Relaxed structures from a DFT study of Br on O's site in Zn2SnO4 (P4122)

They can include metastable forms and reference structures, such as a clean host or a free molecule. Learned potentials proposed many of the starting structures, and made any amorphous part.

A periodic cell (BrO63Sn16Zn32, charge +1), relaxed in r2SCAN:
112
Lattice="6.133 6.133 -8.6148 6.133 -6.133 -8.6148 -6.133 6.133 -8.6148" pbc="T T T"
Zn 4.771 6.122 -23.727
O 6.091 4.571 -23.618
O 4.498 6.024 -21.692
O 4.567 3.187 -21.616
O 7.72 3.196 -21.454
Zn 6.135 4.78 -21.513
Zn 3.832 7.67 -20.962
O 2.942 4.551 -19.487
Sn 7.575 3.034 -19.395
O 6.235 4.555 -19.43
O 2.928 1.576 -19.295
O 6.188 1.555 -19.324
O 9.069 1.565 -19.297
O 2.807 7.69 -19.31
Zn 4.59 4.57 -18.312
O 1.569 0.062 -17.28
O 7.708 0.051 -17.28
O 1.582 2.933 -17.304
O 7.714 2.92 -17.322
O 1.579 6.193 -17.275
O 1.587 9.067 -17.301
O 4.562 0.05 -17.182
O 10.711 0.079 -17.157
Zn 0.017 1.39 -17.221
Sn 3.071 1.436 -17.222
Zn 6.128 1.363 -17.235
Sn 9.198 1.435 -17.227
Zn 0.021 7.507 -17.218
Sn 3.078 7.568 -17.232
O 4.557 2.926 -17.148
O 4.574 6.182 -17.142
Zn 7.694 4.544 -16.147
Zn 1.565 4.58 -16.149
O 3.199 1.582 -15.152
O 9.326 1.6 -15.153
O 3.212 7.71 -15.158
Zn 4.737 -0.006 -15.084
O -0.063 1.585 -15.116
O 6.046 1.561 -15.15
Sn -1.433 3.096 -15.116
Sn 4.687 3.075 -15.086
Zn -1.353 6.135 -15.05
Zn 4.726 6.128 -15.055
O -0.046 7.695 -15.13
Sn -1.407 9.201 -15.065
O 3.213 -1.579 -15
O 6.075 -1.564 -15.015
O -0.042 4.57 -15.001
O 3.205 4.566 -14.991
O 6.077 4.567 -15.02
Zn 1.554 1.564 -13.977
Zn 7.631 1.556 -14.047
Zn 1.568 7.689 -14.002
O -1.636 3.217 -13.063
O 4.566 -2.928 -13.006
Sn 9.177 -1.505 -12.953
O 4.568 -0.063 -12.976
O 4.57 3.22 -13.013
O -1.549 6.059 -12.957
O 4.579 6.094 -12.978
Sn 3.08 -1.461 -12.942
Zn 6.133 -1.366 -12.921
O 1.603 -0.075 -12.854
O 7.734 -0.046 -12.88
Zn 0.015 4.738 -12.902
Sn 3.091 4.726 -12.932
Zn 6.131 4.765 -12.927
O 1.575 6.076 -12.863
O 7.689 -2.941 -12.828
O 1.627 3.225 -12.797
O 7.734 3.176 -12.83
Zn 4.59 1.565 -11.873
Zn -1.559 7.681 -11.837
O 2.982 -1.626 -10.857
Br -0.269 1.459 -10.915
O -3.2 4.54 -10.86
O 6.205 -1.556 -10.83
Zn 7.478 0.007 -10.759
O 0.112 4.576 -10.799
O 3.024 4.625 -10.842
O 6.197 4.604 -10.828
Zn 1.389 6.168 -10.778
O 6.198 -4.554 -10.704
Sn 7.575 -3.059 -10.75
Zn 1.625 -0.131 -10.712
O 2.938 1.581 -10.663
O 6.155 1.585 -10.699
Sn 7.525 3.09 -10.745
Sn 1.601 3.193 -10.72
Zn 4.612 -1.563 -9.684
Zn -1.551 4.564 -9.697
Zn 4.633 4.601 -9.649
O 1.609 0.058 -8.657
O 1.579 2.901 -8.687
O 4.588 0.052 -8.554
Sn 3.113 1.44 -8.583
O 4.558 -3.206 -8.545
O -1.563 2.918 -8.512
O 4.571 2.938 -8.52
Zn 0.07 1.325 -8.401
Zn -4.568 4.581 -7.532
Zn 1.554 4.581 -7.525
O 3.226 1.568 -6.526
Sn -1.435 3.069 -6.45
O 3.203 -1.545 -6.397
O -0.054 1.565 -6.438
O 3.194 4.506 -6.4
Zn 1.591 1.555 -5.357
Sn 3.058 -1.415 -4.321
O 1.562 -0.06 -4.246
Zn -1.542 1.568 -3.222
Zn 1.396 0.022 -2.149

A periodic cell (BrO63Sn16Zn32, charge +1), relaxed in r2SCAN:
112
Lattice="6.133 6.133 -8.6148 6.133 -6.133 -8.6148 -6.133 6.133 -8.6148" pbc="T T T"
Zn 4.764 6.126 -23.683
O 4.569 3.182 -21.625
Zn 6.14 4.737 -21.553
O 4.593 6.071 -21.554
O 7.7 3.203 -21.459
Sn 3.112 4.683 -21.486
Zn 4.549 7.691 -20.463
Sn 7.564 3.053 -19.399
O 2.922 4.547 -19.447
O 6.186 4.552 -19.436
O 6.205 1.54 -19.343
O 2.936 1.557 -19.313
O 9.056 1.564 -19.317
O 2.916 7.694 -19.301
Zn 4.569 4.529 -18.31
Sn 3.071 1.412 -17.251
Zn 6.109 1.424 -17.254
Sn 9.224 1.487 -17.256
O 1.587 2.902 -17.328
O 7.727 2.966 -17.336
O 1.571 6.174 -17.286
O 1.565 9.05 -17.316
O 4.577 0.045 -17.189
O 10.674 0.052 -17.192
O 7.69 0.167 -17.247
O 4.568 2.901 -17.151
O 4.516 6.142 -17.181
Zn 0.043 7.507 -17.218
Sn 3.05 7.563 -17.225
Zn 1.564 4.544 -16.174
Zn 1.55 10.691 -16.158
Zn 7.697 4.555 -16.139
Zn 7.662 -0.832 -15.604
O 3.213 1.562 -15.179
O 9.328 1.574 -15.169
O 3.2 7.698 -15.16
Zn 4.67 0.026 -15.058
O -0.073 1.545 -15.149
O 6.085 1.55 -15.121
Sn -1.431 3.06 -15.072
Sn 4.706 3.059 -15.086
Zn -1.344 6.119 -15.059
Zn 4.733 6.124 -15.064
O -0.06 7.695 -15.137
Sn -1.446 9.191 -15.079
O 3.187 -1.589 -14.992
O 3.217 4.547 -15.019
O -0.048 4.55 -15.03
O 6.073 4.564 -15.031
O -0.068 10.683 -15.035
O 5.995 -1.493 -14.907
O 9.377 -1.507 -14.931
Zn 1.558 1.503 -14.066
Zn 7.698 1.614 -13.969
Zn 1.557 7.696 -14.007
O 4.537 -2.944 -13.005
O -1.578 3.194 -13.01
O 1.593 3.183 -12.965
O 4.553 3.206 -13.019
Sn 3.072 4.712 -12.966
Zn -0.004 4.797 -12.964
O -1.573 6.074 -12.984
O 4.572 6.069 -12.98
Sn 3.059 -1.452 -12.924
Zn 6.098 -1.372 -12.868
O 1.563 -0.064 -12.873
O 7.718 -0.08 -12.929
O 4.529 -0.049 -12.944
Sn -3.061 4.693 -12.925
Zn 6.135 4.76 -12.924
O 1.572 6.072 -12.888
O 7.739 -2.936 -12.843
O 7.703 3.219 -12.829
Zn 4.589 1.573 -11.856
Zn 4.574 7.68 -11.853
Zn -1.551 7.677 -11.848
Sn 1.408 3.022 -10.975
O 2.927 -1.582 -10.854
O -3.208 4.545 -10.857
O 0.051 4.543 -10.899
O 2.903 4.517 -10.905
Sn 7.575 -3.098 -10.779
O 6.214 -1.583 -10.838
Zn 1.379 -0.039 -10.786
Zn 7.514 -0.008 -10.768
Sn 7.562 3.063 -10.763
O 6.177 4.554 -10.822
Zn 1.384 6.1 -10.764
O 6.189 -4.583 -10.72
O 0.062 1.539 -10.71
O 2.908 1.584 -10.671
O 6.195 1.551 -10.721
Zn 4.595 -1.627 -9.734
Zn -1.552 4.56 -9.707
Zn 4.548 4.564 -9.702
O 1.584 0.057 -8.672
O -4.566 6.174 -8.674
Zn 6.134 -4.786 -8.624
O 4.657 -0.032 -8.579
Zn -0.076 1.204 -8.64
Sn 3.184 1.292 -8.638
O 4.583 -3.212 -8.531
O -1.603 2.91 -8.531
O 4.562 2.883 -8.544
Br 1.449 3.266 -8.415
O 3.233 1.53 -6.563
O -0.085 1.541 -6.501
Sn -1.441 3.062 -6.461
O 3.213 -1.581 -6.382
Zn 1.562 1.548 -5.39
O 1.571 -0.066 -4.258
Zn 1.369 -0.019 -2.16

A periodic cell (BrO159Sn40Zn80, charge +1), relaxed in r2SCAN:
280
Lattice="6.133 12.266 -8.6148 6.133 12.266 8.6148 12.266 -6.133 -8.6148" pbc="T T T"
Zn 17.025 6.108 -15.122
O 18.324 7.713 -15.118
O 16.756 6.02 -13.079
O 16.75 9.353 -13.068
O 16.824 3.187 -13.014
Sn 15.293 4.625 -12.964
O 13.857 6.088 -12.885
Zn 18.413 10.881 -12.915
O 13.857 9.309 -12.837
Zn 16.094 7.668 -12.349
O 15.197 4.548 -10.88
Br 18.116 7.588 -10.912
O 15.187 10.669 -10.868
Zn 13.641 0.002 -10.769
Sn 13.696 3.065 -10.764
O 12.32 4.565 -10.835
Zn 13.593 6.13 -10.765
Sn 13.636 9.222 -10.753
O 12.298 10.727 -10.835
O 18.508 10.72 -10.808
Zn 19.786 12.323 -10.794
O 12.324 1.567 -10.714
O 15.19 1.578 -10.689
O 12.277 7.709 -10.711
O 15.063 7.691 -10.699
Sn 19.995 9.335 -10.725
O 18.451 13.845 -10.718
O 21.329 13.854 -10.691
Zn 10.7 4.575 -9.699
Zn 16.845 4.578 -9.704
Zn 10.684 10.716 -9.691
Zn 16.842 10.701 -9.705
O 13.832 0.062 -8.669
O 13.844 2.93 -8.699
O 13.836 6.191 -8.669
O 7.711 9.056 -8.702
O 13.845 9.064 -8.695
O 7.693 12.325 -8.663
O 13.834 12.321 -8.676
O 19.977 12.318 -8.681
O 19.972 15.183 -8.703
Zn 12.266 -4.756 -8.614
O 10.705 0.057 -8.56
Zn 12.267 1.376 -8.617
Sn 15.334 1.435 -8.618
O 10.7 6.187 -8.565
Zn 12.266 7.5 -8.613
Sn 9.202 7.563 -8.623
Sn 15.331 7.567 -8.616
O 10.694 12.327 -8.559
O 16.835 12.316 -8.572
Zn 12.265 13.64 -8.618
Zn 18.401 13.635 -8.62
Sn 15.336 13.695 -8.624
Sn 21.473 13.702 -8.62
O 10.689 2.928 -8.536
O 16.83 6.186 -8.525
O 10.691 9.06 -8.544
O 16.823 9.055 -8.513
O 16.823 15.19 -8.539
Zn 18.461 7.46 -8.384
Zn 19.944 16.83 -7.556
Zn 13.826 -1.555 -7.545
Zn 7.692 4.57 -7.546
Zn 13.818 4.573 -7.542
Zn 7.687 10.699 -7.548
Zn 13.821 10.712 -7.539
Zn 19.958 10.735 -7.513
O 9.346 7.708 -6.555
O 15.475 13.837 -6.554
O 9.324 -4.536 -6.545
Sn 10.828 -3.034 -6.511
Zn 10.898 0.012 -6.457
O 9.342 1.578 -6.546
O 12.208 1.572 -6.517
O 15.476 1.579 -6.55
Sn 10.832 3.072 -6.467
Zn 10.885 6.131 -6.464
O 6.084 7.691 -6.519
O 12.211 7.693 -6.523
O 15.462 7.714 -6.541
Sn 4.714 9.187 -6.471
Sn 10.844 9.194 -6.479
Zn 10.89 12.267 -6.465
Zn 17.019 12.266 -6.464
O 9.329 13.849 -6.535
O 12.206 13.83 -6.518
O 18.341 13.825 -6.526
O 21.61 13.831 -6.549
Sn 10.835 15.331 -6.469
Sn 16.967 15.327 -6.469
Zn 17.001 18.383 -6.475
O 12.217 -1.56 -6.394
O 9.327 -1.547 -6.404
O 15.459 4.55 -6.372
O 9.334 4.553 -6.382
O 12.206 4.569 -6.41
Zn 16.96 6.126 -6.424
O 18.323 7.703 -6.425
Sn 16.94 9.212 -6.442
O 6.082 10.694 -6.399
O 9.346 10.68 -6.401
O 12.208 10.701 -6.41
O 15.462 10.7 -6.373
O 18.334 10.694 -6.406
O 12.21 16.83 -6.414
O 15.469 16.814 -6.388
O 18.339 16.832 -6.408
O 21.585 16.772 -6.412
Zn 7.694 1.566 -5.398
Zn 13.828 1.568 -5.397
Zn 7.702 7.676 -5.399
Zn 13.816 7.69 -5.381
Zn 7.679 13.828 -5.364
Zn 13.831 13.82 -5.398
Zn 19.959 13.804 -5.402
Zn 19.892 19.956 -5.442
O 10.71 -0.071 -4.352
O 4.553 3.201 -4.382
O 10.687 3.205 -4.396
O 16.822 3.21 -4.395
O 4.566 6.067 -4.363
O 10.696 6.071 -4.367
O 10.698 9.328 -4.408
O 16.811 9.348 -4.379
O 10.695 12.199 -4.362
O 16.832 12.21 -4.363
O 10.693 15.481 -4.396
O 16.822 15.47 -4.4
O 16.83 18.34 -4.374
O 10.728 18.359 -4.383
Zn 6.115 -1.369 -4.316
Sn 9.175 -1.403 -4.331
O 7.676 -0.052 -4.261
O 13.842 -0.049 -4.26
Sn 9.196 4.696 -4.312
Sn 15.323 4.692 -4.301
Zn 6.134 4.756 -4.306
Zn 12.261 4.759 -4.311
O 7.698 6.07 -4.255
O 13.828 6.072 -4.254
O 16.821 6.07 -4.348
Sn 9.209 10.803 -4.344
Sn 15.326 10.845 -4.303
Zn 6.126 10.902 -4.293
Zn 12.268 10.889 -4.313
Zn 18.395 10.893 -4.303
O 13.826 12.214 -4.253
O 19.965 12.202 -4.256
Sn 9.228 17.005 -4.341
Zn 12.28 17.018 -4.318
Sn 15.332 16.96 -4.318
Zn 18.387 17.028 -4.314
O 13.838 18.338 -4.261
O 7.708 3.201 -4.23
O 13.839 3.203 -4.221
O 7.718 9.323 -4.238
O 13.842 9.342 -4.228
O 19.975 9.342 -4.214
O 7.724 12.188 -4.241
O 19.941 15.446 -4.23
O 7.756 15.499 -4.191
O 13.847 15.465 -4.231
Zn 10.732 13.827 -3.255
Zn 4.568 1.553 -3.22
Zn 10.709 1.564 -3.242
Zn 4.569 7.679 -3.232
Zn 10.712 7.688 -3.243
Zn 16.841 7.696 -3.23
Zn 16.848 13.83 -3.239
Zn 10.715 19.967 -3.24
Zn 16.814 19.955 -3.242
O 9.106 10.633 -2.252
Zn 7.512 0.005 -2.154
Sn 7.563 3.058 -2.16
Sn 13.692 3.078 -2.151
O 9.055 4.546 -2.242
O 2.922 4.557 -2.231
O 6.187 4.554 -2.211
O 12.32 4.574 -2.211
O 15.187 4.559 -2.232
Zn 7.504 6.111 -2.151
Zn 13.639 6.136 -2.161
Sn 7.565 9.149 -2.181
Sn 13.701 9.199 -2.162
O 6.227 10.68 -2.208
O 12.332 10.702 -2.213
O 15.189 10.693 -2.236
O 18.457 10.703 -2.207
Zn 13.643 12.269 -2.156
Sn 13.714 15.326 -2.161
O 12.349 16.832 -2.216
O 15.201 16.818 -2.248
O 9.162 16.897 -2.244
Zn 13.653 18.402 -2.161
Sn 13.689 21.462 -2.156
O 2.92 1.577 -2.064
O 6.188 1.56 -2.101
O 9.06 1.568 -2.081
O 6.184 7.672 -2.104
O 9.064 7.688 -2.079
O 12.322 7.703 -2.108
O 15.19 7.71 -2.074
O 18.455 7.699 -2.099
Sn 19.828 9.202 -2.145
Zn 7.749 12.129 -2.1
O 12.323 13.837 -2.099
O 15.2 13.839 -2.074
O 9.067 13.853 -2.05
O 12.322 19.959 -2.101
O 15.182 19.974 -2.076
Zn 4.571 4.575 -1.082
Zn 10.699 4.572 -1.088
Zn 16.835 4.574 -1.084
Zn 10.744 10.691 -1.065
Zn 16.835 10.721 -1.093
Zn 10.785 16.862 -1.046
O 1.568 2.927 -0.076
O 7.711 2.918 -0.091
O 7.693 6.185 -0.057
O 13.824 6.192 -0.056
O 7.713 9.054 -0.103
O 13.835 9.058 -0.089
O 13.833 12.326 -0.06
O 7.712 15.18 -0.069
O 13.845 15.189 -0.088
O 13.837 18.452 -0.06
Sn 3.061 1.434 0.008
O 4.567 6.194 0.046
O 10.693 6.185 0.045
Zn 6.132 7.509 -0.005
Zn 12.252 7.505 -0.022
Sn 9.194 7.554 -0.007
Sn 15.32 7.565 -0.008
O 7.728 12.319 -0.041
Zn 12.279 13.643 0.002
Sn 9.233 13.7 0.03
Sn 15.339 13.696 -0.003
Zn 12.277 19.773 -0.001
O 4.55 2.926 0.08
O 16.826 6.195 0.051
O 4.554 9.067 0.076
O 10.681 9.054 0.079
O 16.813 9.061 0.058
O 10.71 12.318 0.054
O 10.691 15.202 0.094
O 10.711 18.465 0.067
O 10.695 21.325 0.075
Zn 7.687 4.563 1.064
Zn 7.685 10.666 1.088
Zn 13.814 10.706 1.063
Zn 4.775 6.138 2.133
O 6.079 7.712 2.088
O 9.328 7.71 2.062
O 12.174 7.691 2.073
Sn 4.697 9.203 2.148
Sn 10.815 9.198 2.146
O 9.337 13.847 2.085
O 12.204 13.828 2.097
O 3.213 4.561 2.219
O 6.064 10.714 2.203
O 9.331 10.69 2.235
O 12.202 10.688 2.207
Zn 10.894 12.263 2.162
Sn 10.841 15.335 2.171
O 9.338 16.814 2.243
O 12.21 16.831 2.207
Zn 10.892 18.399 2.159
Zn 7.689 7.686 3.225
Zn 7.708 13.823 3.28
O 10.686 9.339 4.217
O 10.684 12.21 4.25
Sn 9.192 10.827 4.309
Zn 6.125 10.89 4.309
Sn 9.2 16.963 4.316
O 7.706 9.335 4.388
O 7.694 12.198 4.372
O 6.187 10.699 6.408
O 9.051 10.684 6.377
Zn 7.506 12.263 6.468

A periodic cell (BrO63Sn16Zn32, charge +1), relaxed in HSE06:
112
Lattice="6.133 6.133 -8.6148 6.133 -6.133 -8.6148 -6.133 6.133 -8.6148" pbc="T T T"
Zn 4.769 6.12 -23.721
O 6.078 4.559 -23.622
O 4.493 6.016 -21.684
O 4.558 3.189 -21.623
Zn 6.138 4.776 -21.511
O 7.731 3.196 -21.444
Zn 3.85 7.665 -20.947
O 2.943 4.54 -19.497
Sn 7.579 3.037 -19.394
O 6.247 4.55 -19.427
O 2.928 1.58 -19.288
O 6.2 1.567 -19.332
O 9.07 1.575 -19.287
O 2.813 7.693 -19.3
Zn 4.594 4.58 -18.315
O 1.574 0.073 -17.275
O 7.713 0.068 -17.279
O 1.588 2.936 -17.313
O 7.722 2.924 -17.328
O 1.588 6.205 -17.272
O 1.596 9.065 -17.313
O 4.555 0.063 -17.187
O 10.705 0.087 -17.156
Zn 0.017 1.397 -17.218
Sn 3.068 1.439 -17.226
Zn 6.124 1.373 -17.242
Sn 9.199 1.44 -17.225
Zn 0.023 7.512 -17.217
Sn 3.079 7.572 -17.231
O 4.545 2.932 -17.147
O 4.567 6.195 -17.142
Zn 7.693 4.547 -16.14
Zn 1.561 4.584 -16.149
O 3.196 1.591 -15.166
O 6.034 1.568 -15.153
O 9.327 1.608 -15.161
O 3.212 7.719 -15.167
Zn 4.73 -0.004 -15.086
O -0.074 1.591 -15.109
Sn -1.436 3.095 -15.111
Sn 4.682 3.071 -15.09
Zn -1.362 6.137 -15.053
Zn 4.719 6.127 -15.056
O -0.06 7.703 -15.125
Sn -1.417 9.199 -15.063
O 3.21 -1.582 -14.991
O 6.059 -1.571 -15.018
O -0.056 4.564 -15.005
O 3.206 4.556 -14.984
O 6.061 4.557 -15.026
Zn 7.623 1.553 -14.058
Zn 1.554 1.559 -13.977
Zn 1.565 7.689 -14.002
O -1.641 3.214 -13.066
O 4.555 -2.93 -13.012
Sn 9.173 -1.504 -12.953
O 4.563 -0.072 -12.974
O 4.561 3.216 -13.023
O -1.557 6.046 -12.956
O 4.575 6.079 -12.977
Sn 3.079 -1.459 -12.942
Zn 6.132 -1.372 -12.922
O 1.607 -0.082 -12.852
O 7.738 -0.05 -12.884
Zn 0.019 4.738 -12.903
Sn 3.089 4.721 -12.936
Zn 6.133 4.753 -12.931
O 1.586 6.068 -12.867
O 7.695 -2.943 -12.823
O 1.634 3.225 -12.788
O 7.745 3.167 -12.824
Zn 4.59 1.561 -11.87
Zn -1.556 7.678 -11.84
O 2.98 -1.625 -10.864
Br -0.261 1.455 -10.908
O -3.196 4.528 -10.87
O 3.025 4.618 -10.852
Sn 7.584 -3.062 -10.752
O 6.221 -1.565 -10.827
Zn 7.486 0.006 -10.759
O 0.13 4.572 -10.796
O 6.211 4.588 -10.828
Zn 1.393 6.174 -10.783
O 6.214 -4.55 -10.705
Zn 1.628 -0.131 -10.706
O 2.935 1.592 -10.651
O 6.168 1.591 -10.704
Sn 7.535 3.084 -10.748
Sn 1.608 3.195 -10.72
Zn 4.618 -1.558 -9.685
Zn -1.544 4.566 -9.698
Zn 4.64 4.603 -9.651
O 1.613 0.067 -8.65
O 1.589 2.908 -8.693
O 4.583 0.066 -8.56
Sn 3.112 1.442 -8.581
O 4.553 -3.202 -8.535
O -1.572 2.919 -8.507
O 4.565 2.939 -8.511
Zn 0.071 1.328 -8.397
Zn -4.571 4.581 -7.535
Zn 1.547 4.591 -7.522
O 3.221 1.576 -6.535
Sn -1.444 3.072 -6.451
O 3.205 -1.556 -6.385
O -0.07 1.574 -6.442
O 3.188 4.498 -6.39
Zn 1.58 1.55 -5.357
Sn 3.057 -1.422 -4.32
O 1.567 -0.075 -4.25
Zn -1.536 1.562 -3.22
Zn 1.402 0.015 -2.148

A periodic cell (BrO63Sn16Zn32, net moment 1 μB), relaxed in HSE06:
112
Lattice="6.133 6.133 -8.6148 6.133 -6.133 -8.6148 -6.133 6.133 -8.6148" pbc="T T T"
Zn 4.767 6.12 -23.724
O 6.078 4.56 -23.622
O 4.49 6.013 -21.689
O 4.555 3.188 -21.626
Zn 6.134 4.775 -21.513
O 7.726 3.196 -21.446
Zn 3.836 7.667 -20.962
O 2.942 4.54 -19.494
Sn 7.577 3.038 -19.394
O 6.245 4.548 -19.43
O 2.927 1.579 -19.291
O 6.196 1.568 -19.333
O 9.069 1.573 -19.29
O 2.811 7.694 -19.304
Zn 4.593 4.577 -18.314
O 1.571 0.069 -17.279
O 7.711 0.065 -17.283
O 1.586 2.933 -17.315
O 7.72 2.92 -17.329
O 1.584 6.204 -17.276
O 1.592 9.064 -17.314
O 4.554 0.062 -17.186
O 10.703 0.085 -17.157
Zn 0.015 1.394 -17.22
Sn 3.064 1.435 -17.229
Zn 6.123 1.373 -17.243
Sn 9.199 1.438 -17.227
Zn 0.019 7.511 -17.219
Sn 3.08 7.569 -17.232
O 4.543 2.929 -17.144
O 4.569 6.194 -17.142
Zn 1.558 4.582 -16.153
Zn 7.689 4.545 -16.143
O 3.196 1.59 -15.167
O 6.029 1.567 -15.157
O 9.322 1.605 -15.159
O 3.208 7.715 -15.166
Zn 4.729 -0.006 -15.086
O -0.073 1.589 -15.112
Sn -1.436 3.092 -15.116
Sn 4.683 3.074 -15.086
Zn -1.363 6.136 -15.054
Zn 4.72 6.127 -15.056
O -0.06 7.701 -15.128
Sn -1.413 9.198 -15.066
O 3.207 -1.586 -14.993
O 6.057 -1.573 -15.017
O -0.057 4.564 -15.007
O 3.203 4.558 -14.99
O 6.062 4.558 -15.025
Zn 7.617 1.552 -14.057
Zn 1.553 1.562 -13.976
Zn 1.563 7.687 -14.001
O -1.645 3.216 -13.071
O 4.553 -2.93 -13.015
Sn 9.17 -1.504 -12.95
O 4.56 -0.074 -12.977
O 4.558 3.215 -13.021
O -1.56 6.047 -12.96
O 4.574 6.08 -12.978
Sn 3.077 -1.46 -12.942
Zn 6.13 -1.375 -12.921
O 1.606 -0.083 -12.852
O 7.734 -0.053 -12.884
Zn 0.014 4.733 -12.906
Sn 3.091 4.723 -12.942
Zn 6.131 4.752 -12.932
O 1.582 6.065 -12.867
O 7.694 -2.944 -12.825
O 1.634 3.227 -12.789
O 7.739 3.169 -12.828
Zn 4.586 1.559 -11.871
Zn -1.56 7.678 -11.843
O 2.981 -1.629 -10.865
Br -0.278 1.452 -10.916
O -3.199 4.53 -10.868
O 3.023 4.622 -10.853
Sn 7.58 -3.062 -10.755
O 6.218 -1.565 -10.829
Zn 7.484 0.006 -10.762
Sn 7.53 3.085 -10.751
O 0.126 4.572 -10.8
O 6.207 4.589 -10.829
Zn 1.389 6.176 -10.784
O 6.211 -4.551 -10.705
Zn 1.626 -0.134 -10.71
O 2.931 1.587 -10.655
O 6.164 1.589 -10.704
Sn 1.606 3.196 -10.721
Zn 4.616 -1.559 -9.686
Zn -1.545 4.566 -9.699
Zn 4.637 4.601 -9.651
O 1.609 0.065 -8.655
O 1.583 2.905 -8.694
O 4.58 0.063 -8.558
Sn 3.107 1.437 -8.583
O 4.553 -3.204 -8.538
O -1.571 2.919 -8.508
O 4.559 2.937 -8.515
Zn 0.069 1.33 -8.397
Zn -4.574 4.579 -7.537
Zn 1.544 4.589 -7.524
O 3.22 1.575 -6.536
Sn -1.444 3.067 -6.454
O 3.202 -1.557 -6.387
O -0.07 1.571 -6.44
O 3.187 4.498 -6.391
Zn 1.579 1.55 -5.358
Sn 3.053 -1.42 -4.319
O 1.566 -0.073 -4.249
Zn -1.537 1.563 -3.222
Zn 1.398 0.014 -2.149

A periodic cell (BrO63Sn16Zn32, charge +1), relaxed in DD-RSH-CAM:
112
Lattice="6.133 6.133 -8.6148 6.133 -6.133 -8.6148 -6.133 6.133 -8.6148" pbc="T T T"
Zn 4.757 6.119 -23.721
O 4.485 6.002 -21.685
O 4.548 3.187 -21.635
Zn 6.138 4.764 -21.513
O 7.741 3.195 -21.432
Zn 3.855 7.658 -20.942
O 2.943 4.531 -19.508
Sn 7.59 3.037 -19.392
O 6.264 4.54 -19.426
O 2.928 1.586 -19.278
O 6.22 1.572 -19.334
O 9.071 1.583 -19.274
O 2.814 7.698 -19.292
Zn 4.599 4.587 -18.315
O 1.58 0.09 -17.275
O 7.719 0.087 -17.276
O 1.595 2.936 -17.326
O 7.731 2.924 -17.337
O 1.59 6.223 -17.27
O 1.603 9.065 -17.324
O 4.548 0.08 -17.189
O 10.7 0.104 -17.156
Zn 0.017 1.408 -17.219
Sn 3.067 1.449 -17.227
Zn 6.122 1.386 -17.243
Sn 9.2 1.449 -17.223
Zn 0.021 7.524 -17.217
Sn 3.078 7.58 -17.23
O 4.536 2.933 -17.137
O 4.56 6.213 -17.139
Zn 1.556 4.589 -16.15
Zn 7.688 4.554 -16.139
O 3.195 1.599 -15.177
O 6.014 1.573 -15.154
O 9.325 1.614 -15.168
O 3.211 7.727 -15.176
Zn 4.717 -0.004 -15.087
O -0.091 1.596 -15.109
Sn -1.447 3.093 -15.108
Sn 4.671 3.071 -15.092
Zn -1.375 6.136 -15.054
Zn 4.709 6.128 -15.055
O -0.08 7.709 -15.123
Sn -1.43 9.199 -15.064
O 3.209 -1.59 -14.979
O 3.206 4.55 -14.974
O 6.044 4.55 -15.028
O -0.074 4.558 -15.008
O -0.074 10.685 -15.013
Zn 7.609 1.547 -14.064
Zn 1.548 1.553 -13.977
Zn 1.558 7.685 -14.003
O -1.653 3.211 -13.078
O 4.549 -2.931 -13.022
Sn 9.174 -1.51 -12.953
O 4.559 -0.089 -12.973
O 4.554 3.215 -13.035
O -1.564 6.03 -12.955
O 4.572 6.062 -12.977
Sn 3.081 -1.468 -12.94
Zn 6.134 -1.384 -12.922
O 1.615 -0.101 -12.853
O 7.747 -0.062 -12.884
Zn 0.019 4.73 -12.905
Sn 3.091 4.714 -12.938
Zn 6.133 4.74 -12.931
O 1.594 6.052 -12.868
O 7.705 -2.942 -12.814
O 1.646 3.228 -12.775
O 7.757 3.162 -12.814
Zn 4.598 1.555 -11.869
Zn -1.549 7.673 -11.839
O 2.98 -1.629 -10.872
Br -0.246 1.462 -10.908
O -3.197 4.52 -10.881
O 3.029 4.612 -10.862
Sn 7.593 -3.063 -10.754
O 6.239 -1.571 -10.825
Zn 7.499 0.005 -10.756
O 0.153 4.569 -10.794
O 6.23 4.579 -10.826
Zn 1.408 6.178 -10.782
O 6.231 -4.545 -10.708
Zn 1.639 -0.138 -10.705
O 6.185 1.595 -10.706
Sn 7.547 3.081 -10.749
Sn 1.623 3.199 -10.72
O 2.933 1.6 -10.642
Zn 4.625 -1.554 -9.685
Zn -1.538 4.572 -9.698
Zn 4.649 4.611 -9.652
O 1.598 2.912 -8.706
O 1.617 0.084 -8.649
O 4.575 0.083 -8.563
Sn 3.109 1.451 -8.583
O 4.545 -3.201 -8.522
O -1.582 2.92 -8.494
O 4.554 2.939 -8.502
Zn 0.068 1.34 -8.39
Zn -4.576 4.587 -7.535
Zn 1.541 4.598 -7.52
O 3.218 1.582 -6.548
Sn -1.455 3.072 -6.45
O 3.204 -1.565 -6.375
O -0.086 1.579 -6.441
O 3.186 4.491 -6.379
O -0.092 4.556 -6.405
Zn 1.572 1.544 -5.355
Sn 3.059 -1.434 -4.32
O 1.575 -0.093 -4.252
Zn -1.53 1.556 -3.221
Zn 1.412 0.013 -2.148
